Relaxed structures: P-62m TaN(10-11) on P-3m1 SiTe2(01-11)

5 cells of TaN(10-11) on 5 of SiTe2(01-11), with [01-1-1] along [10-1-1]; the film is strained by +3.6% and −1.0% in the plane and −0.5% along its normal. The learned potential PET-MAD placed the film on the substrate, for up to three pairs of terminations. DFT then relaxed up to 6 Å on each side of the interface, with the rest of the substrate held and the rest of the film rigid, and the same atoms of each slab alone.

The interface (75 N, 20 Si, 75 Ta and 40 Te atoms), relaxed in r2SCAN+rVV10:
210
Lattice="5.6788 7.5335 0 -13.2506 7.5335 0 0 0 38.4" pbc="T T F"
Te -8.233 6.148 7.453
Te -4.447 6.148 7.453
Te -0.662 6.148 7.453
Te 3.124 6.148 7.453
Te -6.34 13.681 7.453
Te -3.229 2.462 8.394
Te 0.556 2.462 8.394
Te -8.908 9.995 8.394
Te -5.122 9.995 8.394
Te -1.336 9.995 8.394
Si -6.336 4.878 8.543
Si -2.55 4.878 8.543
Si 1.236 4.878 8.543
Si -8.229 12.412 8.543
Si -4.443 12.412 8.543
Te -5.742 4.929 11.01
Te -1.956 4.929 11.01
Te 1.83 4.929 11.01
Te -7.635 12.463 11.01
Te -3.849 12.463 11.01
Si -3.662 2.827 11.133
Si 0.123 2.827 11.133
Si -9.341 10.361 11.133
Si -5.555 10.361 11.133
Si -1.769 10.361 11.133
Te -11.288 8.491 11.373
Te -7.502 8.491 11.373
Te -3.716 8.491 11.373
Te 0.07 8.491 11.373
Te 3.856 8.491 11.373
Si -1.515 1.538 13.829
Te 0.007 3.502 13.785
Te -9.493 10.655 13.839
Te -5.621 10.918 13.835
Si -3.803 9.042 13.91
Si -0.054 9.054 13.899
Si -11.1 8.579 13.958
Si -7.399 8.763 13.999
Te -1.801 10.894 14.032
Te -9.176 6.861 14.377
Te -3.621 2.777 14.561
Te -5.401 7.153 14.648
Te 5.411 7.197 14.954
Te -1.319 7.21 15.118
Te 2.65 6.281 15.74
Te -7.499 9.677 16.589
Te -5.362 13.165 17.181
Te 2.179 2.936 17.407
Te -3.687 5.968 17.422
Si -1.599 7.323 17.731
Te -1.076 1.827 17.777
Te -7.432 5.597 17.857
Si 2.871 7.444 17.942
Te -3.49 9.903 17.896
Te 0.19 5.306 18.018
Si -10.688 8.014 17.962
Si -8.415 7.861 18.14
Si -5.662 8.676 18.126
Te 1.033 9.416 18.218
Te -8.086 12.553 18.396
N 2.785 6.524 19.462
N -11.334 7.883 19.574
N -6.32 9.502 19.592
N -2.248 4.743 19.666
N -1.314 10.891 19.655
Ta 2.405 4.405 19.945
Ta -1.702 8.93 19.974
Ta -2.53 2.865 20.076
Ta -6.69 7.425 20.061
Ta -5.914 13.394 20.06
Ta 0.475 1.615 20.37
Ta -3.589 6.05 20.391
Ta -2.793 12.09 20.372
N -5.48 5.558 20.515
N -0.611 7.096 20.523
Ta 1.299 7.598 20.483
N -9.675 10.111 20.468
Ta -7.749 10.621 20.47
N -4.758 11.651 20.499
N -1.409 1.015 20.59
Ta -0.565 4.937 20.803
Ta -9.601 7.968 20.819
Ta -4.659 9.502 20.816
Ta -5.44 3.442 20.875
Ta 4.381 6.463 20.85
N 1.023 3.38 21.279
N -8.062 6.346 21.344
N -3.12 7.881 21.276
N 1.784 9.374 21.413
N -7.272 12.399 21.405
N 3.241 4.958 21.883
N -10.761 6.483 21.919
N -5.813 7.983 21.924
N -0.912 9.465 21.943
N -1.669 3.433 21.955
Ta -6.205 5.88 22.446
Ta -1.306 7.387 22.437
Ta -10.384 10.406 22.41
Ta -2.047 1.347 22.497
Ta -5.449 11.911 22.457
Ta 1.831 6.103 22.847
Ta -12.186 7.634 22.848
N -9.199 8.548 22.848
N -5.035 4.027 22.885
Ta -3.084 4.602 22.884
N -0.113 5.526 22.857
N 4.801 7.033 22.874
Ta -7.247 9.12 22.861
N -4.269 10.056 22.857
Ta -2.325 10.632 22.858
Ta 0.029 3.361 23.229
Ta -9.069 6.374 23.232
Ta -4.14 7.882 23.22
Ta -8.32 12.393 23.245
Ta 0.766 9.377 23.262
N -7.546 4.86 23.797
N -2.624 6.36 23.803
N 2.296 7.856 23.818
N -11.706 9.382 23.787
N -6.784 10.879 23.805
N -5.339 6.438 24.333
N -0.424 7.929 24.338
N -9.511 10.95 24.322
N -4.581 12.462 24.34
N -1.167 1.91 24.352
Ta -5.726 4.331 24.874
Ta -0.799 5.828 24.867
Ta 4.121 7.335 24.883
Ta -9.888 8.847 24.86
Ta -4.963 10.352 24.87
Ta -2.586 3.07 25.271
N 0.407 3.989 25.275
Ta 2.336 4.577 25.271
N -8.679 7.002 25.275
Ta -6.75 7.59 25.271
N -3.758 8.509 25.275
Ta -1.829 9.097 25.271
N 1.164 10.015 25.275
N -7.922 13.029 25.275
Ta -5.993 13.617 25.271
Ta 0.496 1.804 25.68
Ta -3.668 6.324 25.68
Ta 1.253 7.831 25.68
Ta -7.833 10.844 25.68
Ta -2.911 12.351 25.68
N -2.132 4.811 26.225
N 2.79 6.318 26.225
N -11.218 7.825 26.225
N -6.296 9.332 26.225
N -1.374 10.838 26.225
N -4.856 4.872 26.756
N 0.066 6.378 26.756
N 4.987 7.885 26.756
N -9.02 9.392 26.756
N -4.099 10.899 26.756
Ta -0.3 4.295 27.31
Ta -9.386 7.309 27.31
Ta -4.464 8.815 27.31
Ta 0.457 10.322 27.31
Ta -8.629 13.335 27.31
Ta -2.093 1.49 27.713
N 0.874 2.441 27.698
N -8.212 5.454 27.698
Ta -6.258 6.01 27.713
N -3.29 6.961 27.698
Ta -1.336 7.517 27.713
N 1.631 8.467 27.698
Ta -10.422 10.53 27.713
N -7.455 11.481 27.698
Ta -5.501 12.037 27.713
Ta -3.17 4.788 28.113
Ta 1.752 6.295 28.113
Ta -12.256 7.801 28.113
Ta -7.334 9.308 28.113
Ta -2.413 10.815 28.113
N -1.646 3.28 28.624
N 3.276 4.787 28.624
N -10.732 6.293 28.624
N -5.81 7.8 28.624
N -0.889 9.307 28.624
N -4.408 3.351 29.228
N 0.513 4.858 29.228
N -8.573 7.872 29.228
N -3.651 9.378 29.228
N -7.816 13.898 29.228
Ta 0.265 2.636 29.718
Ta -8.821 5.65 29.718
Ta -3.9 7.157 29.718
Ta 1.022 8.663 29.718
Ta -8.064 11.677 29.718
Ta -5.807 4.644 30.098
Ta -0.885 6.15 30.098
Ta 4.036 7.657 30.098
Ta -9.971 9.164 30.098
Ta -5.05 10.67 30.098
N -2.71 5.348 30.191
N 2.211 6.855 30.191
N -11.796 8.362 30.191
N -6.875 9.868 30.191
N -1.953 11.375 30.191
Ta -2.601 3.143 30.383
Ta 2.321 4.649 30.383
Ta -6.765 7.663 30.383
Ta -1.843 9.17 30.383
Ta -6.008 13.69 30.383
N -1.202 1.865 30.982
N -5.366 6.385 30.982
N -0.445 7.891 30.982
N -9.531 10.905 30.982
N -4.609 12.412 30.982

The slab of P-3m1 SiTe2(01-11) alone (20 Si and 40 Te atoms), relaxed in r2SCAN+rVV10:
60
Lattice="5.6788 7.5335 0 -13.2506 7.5335 0 0 0 24" pbc="T T F"
Te -8.233 6.148 6.807
Te -4.447 6.148 6.807
Te -0.662 6.148 6.807
Te 3.124 6.148 6.807
Te -6.34 13.681 6.807
Te -3.229 2.462 7.748
Te 0.556 2.462 7.748
Te -8.908 9.995 7.748
Te -5.122 9.995 7.748
Te -1.336 9.995 7.748
Si -6.336 4.878 7.897
Si -2.55 4.878 7.897
Si 1.236 4.878 7.897
Si -8.229 12.412 7.897
Si -4.443 12.412 7.897
Te -5.742 4.929 10.364
Te -1.956 4.929 10.364
Te 1.83 4.929 10.364
Te -7.635 12.463 10.364
Te -3.849 12.463 10.364
Si -3.662 2.827 10.487
Si 0.123 2.827 10.487
Si -9.341 10.361 10.487
Si -5.555 10.361 10.487
Si -1.769 10.361 10.487
Te -11.288 8.491 10.727
Te -7.502 8.491 10.727
Te -3.716 8.491 10.727
Te 0.07 8.491 10.727
Te 3.856 8.491 10.727
Te -3.783 3.284 13.125
Te 0.02 3.295 13.121
Te -9.403 10.827 13.148
Te -5.551 10.812 13.218
Te -1.81 10.815 13.198
Si -3.634 8.898 13.285
Si 0.083 8.869 13.282
Si -1.876 1.428 13.428
Si -11.311 8.976 13.438
Si -7.473 8.953 13.394
Te 1.993 6.871 13.67
Te -9.331 6.973 13.691
Te -7.484 14.497 13.679
Te -5.494 6.944 13.783
Te -1.743 6.855 13.762
Te -2.521 2.127 16.078
Te 1.41 2.052 16.093
Si 2.375 7.325 16.133
Si -8.91 7.149 16.192
Si -12.71 7.242 16.153
Si -5.238 7.083 16.3
Si -1.648 7.264 16.267
Te -8.132 9.543 16.342
Te -2.152 9.628 16.76
Te -5.175 9.544 16.875
Te -7.123 5.732 17.232
Te -3.371 5.727 17.264
Te 4.27 6.07 17.27
Te -5.171 13.489 17.281
Te 0.433 6.449 17.469

The strained slab of P-62m TaN(10-11) alone (75 N and 75 Ta atoms), relaxed in r2SCAN+rVV10:
150
Lattice="5.6788 7.5335 0 -13.2506 7.5335 0 0 0 25.6" pbc="T T F"
N -2.204 4.912 7.127
N 2.718 6.419 7.127
N -11.29 7.925 7.127
N -6.368 9.432 7.127
N -1.447 10.939 7.127
Ta -2.605 3.06 7.675
Ta 2.317 4.567 7.675
Ta -6.77 7.58 7.675
Ta -1.848 9.087 7.676
Ta -6.012 13.607 7.675
N -1.384 1.158 7.945
N -5.548 5.678 7.946
N -0.627 7.185 7.946
N -9.713 10.198 7.946
N -4.791 11.705 7.946
Ta 0.584 1.555 7.997
Ta -3.581 6.075 7.997
Ta 1.341 7.582 7.997
Ta -7.745 10.595 7.997
Ta -2.823 12.102 7.997
Ta -5.444 3.529 8.336
Ta -0.523 5.036 8.336
Ta 4.399 6.542 8.336
Ta -9.609 8.049 8.336
Ta -4.687 9.556 8.336
N 0.999 3.381 8.905
N -8.087 6.394 8.904
N -3.166 7.901 8.904
N 1.756 9.408 8.904
N -7.33 12.421 8.904
N -1.715 3.491 9.456
N 3.207 4.998 9.456
N -10.801 6.505 9.456
N -5.879 8.011 9.456
N -0.957 9.518 9.456
Ta -2.087 1.39 9.963
Ta -6.252 5.91 9.963
Ta -1.33 7.417 9.963
Ta -10.416 10.431 9.963
Ta -5.494 11.937 9.963
N -5.082 4.057 10.386
Ta -3.142 4.652 10.388
N -0.161 5.564 10.386
Ta 1.78 6.159 10.388
N 4.761 7.071 10.386
Ta -12.228 7.666 10.388
N -9.247 8.577 10.386
Ta -7.306 9.173 10.388
N -4.325 10.084 10.386
Ta -2.384 10.679 10.388
Ta -0.029 3.399 10.773
Ta -9.115 6.412 10.773
Ta -4.193 7.919 10.773
Ta 0.728 9.425 10.773
Ta -8.358 12.439 10.773
N -7.584 4.902 11.333
N -2.663 6.408 11.333
N 2.259 7.915 11.333
N -11.749 9.422 11.333
N -6.827 10.928 11.333
N -1.217 1.947 11.862
N -5.381 6.467 11.862
N -0.46 7.974 11.862
N -9.546 10.988 11.862
N -4.624 12.494 11.862
Ta -5.765 4.365 12.394
Ta -0.843 5.871 12.394
Ta 4.078 7.378 12.394
Ta -9.929 8.885 12.394
Ta -5.008 10.392 12.394
Ta -2.624 3.108 12.799
N 0.368 4.027 12.803
Ta 2.297 4.615 12.799
N -8.718 7.04 12.803
Ta -6.789 7.628 12.799
N -3.796 8.547 12.803
Ta -1.867 9.135 12.799
N 1.125 10.053 12.803
N -7.961 13.067 12.803
Ta -6.032 13.655 12.799
Ta 0.457 1.842 13.208
Ta -3.707 6.362 13.208
Ta 1.215 7.869 13.208
Ta -7.872 10.882 13.208
Ta -2.95 12.389 13.208
N -2.17 4.849 13.753
N 2.751 6.356 13.753
N -11.257 7.863 13.753
N -6.335 9.37 13.753
N -1.413 10.876 13.753
N -4.895 4.91 14.284
N 0.027 6.417 14.284
N 4.949 7.923 14.284
N -9.059 9.43 14.284
N -4.137 10.937 14.284
Ta -0.338 4.333 14.838
Ta -9.425 7.346 14.838
Ta -4.503 8.853 14.838
Ta 0.419 10.36 14.838
Ta -8.668 13.373 14.838
Ta -2.132 1.528 15.241
N 0.835 2.479 15.226
N -8.251 5.492 15.226
Ta -6.297 6.048 15.241
N -3.329 6.999 15.226
Ta -1.375 7.555 15.241
N 1.593 8.505 15.226
Ta -10.461 10.569 15.241
N -7.494 11.519 15.226
Ta -5.539 12.075 15.241
Ta -3.208 4.826 15.641
Ta 1.713 6.332 15.641
Ta -12.295 7.839 15.641
Ta -7.373 9.346 15.641
Ta -2.451 10.853 15.641
N -1.684 3.318 16.152
N 3.237 4.825 16.152
N -10.77 6.331 16.152
N -5.849 7.838 16.152
N -0.927 9.345 16.152
N -4.447 3.389 16.756
N 0.474 4.896 16.756
N -8.612 7.91 16.756
N -3.69 9.416 16.756
N -7.854 13.936 16.756
Ta 0.226 2.675 17.246
Ta -8.86 5.688 17.246
Ta -3.938 7.195 17.246
Ta 0.984 8.701 17.246
Ta -8.103 11.715 17.246
Ta -5.846 4.681 17.626
Ta -0.924 6.188 17.626
Ta 3.998 7.695 17.626
Ta -10.01 9.202 17.626
Ta -5.089 10.708 17.626
N -2.749 5.386 17.719
N 2.173 6.893 17.719
N -11.835 8.4 17.719
N -6.913 9.906 17.719
N -1.992 11.413 17.719
Ta -2.639 3.181 17.911
Ta 2.282 4.688 17.911
Ta -6.804 7.701 17.911
Ta -1.882 9.208 17.911
Ta -6.047 13.728 17.911
N -1.24 1.903 18.51
N -5.405 6.423 18.51
N -0.483 7.929 18.51
N -9.57 10.943 18.51
N -4.648 12.45 18.51
